Relaxed structures: Zn0.4375Cd0.5625Se/Hg0.3125Cd0.6875S0.875Se0.125 on InP(001)

Each layer is strained to the substrate's lattice, and an alloy is one quasirandom cell.

Bulk Hg0.3125Cd0.6875S0.875Se0.125, strained in its (001) plane (11 Cd, 5 Hg, 14 S and 2 Se atoms), relaxed in r2SCAN+rVV10:
32
Lattice="8.3226 0 0 0 8.3226 0 0 0 11.8857" pbc="T T T"
Cd 4.165 0.002 0.712
Hg 8.314 0.001 0.727
Cd 4.161 4.157 0.734
Cd 8.321 4.164 0.756
S 2.098 0.016 2.19
S 6.219 0.026 2.205
S 2.087 4.147 2.181
S 6.233 4.129 2.197
Hg 2.132 6.236 3.64
Hg 2.082 2.089 3.7
Cd 6.242 2.08 3.71
Hg 6.188 6.238 3.654
S 4.168 2.108 5.186
S 8.315 2.099 5.186
Se 0.007 6.228 5.21
S 4.152 6.216 5.203
Hg 4.114 0.005 6.647
Cd 0.069 0.07 6.689
Cd 4.155 4.155 6.697
Cd 0.001 4.095 6.754
S 2.084 0.009 8.216
Se 6.252 0.007 8.212
S 2.095 4.153 8.192
S 6.224 4.153 8.185
Cd 2.09 2.088 9.674
Cd 6.232 2.147 9.731
Cd 2.083 6.235 9.66
Cd 6.238 6.174 9.717
S 0.014 2.11 11.145
S 0.013 6.216 11.146
S 4.146 2.089 11.158
S 4.146 6.232 11.155

A superlattice of the two layers (29 Cd, 9 Hg, 21 S, 27 Se and 10 Zn atoms), relaxed in r2SCAN:
96
Lattice="8.3226 0 0 0 8.3226 0 0 0 35.626" pbc="T T T"
Cd 4.134 0.022 0.654
Zn 0.023 0.097 0.71
Zn 0.022 4.059 0.733
Cd 4.129 4.131 0.714
Se 6.337 0.015 2.085
Se 6.35 4.146 2.136
Se 1.985 0.11 2.175
Se 1.964 4.041 2.23
Zn 2.021 2.05 3.67
Cd 6.278 2.058 3.728
Cd 2.024 6.259 3.669
Cd 6.309 6.265 3.689
Se 4.021 2.074 5.084
Se 0.125 1.957 5.223
Se 4.16 6.237 5.201
Se 0.01 6.356 5.359
Cd 0.034 4.114 6.721
Zn 0.036 0.037 6.754
Cd 4.106 0.035 6.759
Cd 4.096 4.115 6.752
Se 6.355 0.121 8.157
Se 1.947 0 8.291
Se 6.246 4.048 8.266
Se 2.044 4.164 8.399
Zn 2.012 2.054 9.67
Zn 6.316 2.054 9.662
Zn 2.005 6.271 9.678
Cd 6.319 6.276 9.672
Se 4.162 2.039 10.87
Se 4.044 6.269 11.002
Se 0.004 2.072 11.118
Se 0.121 6.25 11.247
Zn 0.037 0.04 12.545
Zn 0.034 4.123 12.529
Cd 4.1 4.108 12.482
Cd 4.103 0.044 12.565
Se 6.348 0.002 13.924
Se 6.329 4.162 13.887
Se 1.971 4.038 14.043
Se 1.956 0.123 14.079
Zn 2.034 2.09 15.54
Cd 6.279 2.092 15.51
Cd 2.045 6.232 15.516
Cd 6.281 6.233 15.504
Se 4.057 2.081 16.927
Se 0.098 2.118 17.031
Se 4.169 6.245 17.063
Se 8.315 6.225 17.15
Cd 4.143 0.049 18.608
Cd 4.158 4.114 18.603
Hg 8.318 0.049 18.691
Cd 8.322 4.134 18.728
S 2.113 0.035 20.132
S 6.193 0.053 20.118
S 2.115 4.134 20.106
S 6.205 4.1 20.111
Hg 2.142 6.236 21.545
Hg 6.18 6.241 21.534
Hg 2.093 2.096 21.653
Cd 6.237 2.078 21.659
S 4.173 2.109 23.131
S 8.317 2.103 23.116
Se 0 6.226 23.098
S 4.16 6.214 23.11
Cd 0.073 0.055 24.597
Cd 4.161 4.169 24.619
Hg 4.123 8.313 24.56
Cd 0.004 4.112 24.671
S 2.091 0.007 26.124
Se 6.258 0.004 26.123
S 2.1 4.157 26.105
S 6.227 4.156 26.1
Cd 2.109 2.086 27.583
Cd 6.226 2.144 27.638
Cd 2.102 6.238 27.57
Cd 6.231 6.177 27.628
S 0.019 2.113 29.03
S 0.02 6.214 29.028
S 4.154 2.091 29.088
S 4.153 6.231 29.084
Cd 4.18 0.001 30.532
Cd 0.009 4.167 30.52
Hg 8.313 8.321 30.474
Cd 4.168 4.16 30.56
S 2.077 0.013 31.962
S 6.257 0.011 31.998
S 2.069 4.149 31.977
S 6.27 4.146 31.987
Hg 2.072 6.248 33.425
Hg 2.013 2.076 33.476
Cd 6.308 2.085 33.469
Hg 6.277 6.235 33.479
S 4.177 2.093 34.837
S 4.152 6.224 34.907
S 8.314 2.083 35.057
Se 0.039 6.235 35.125
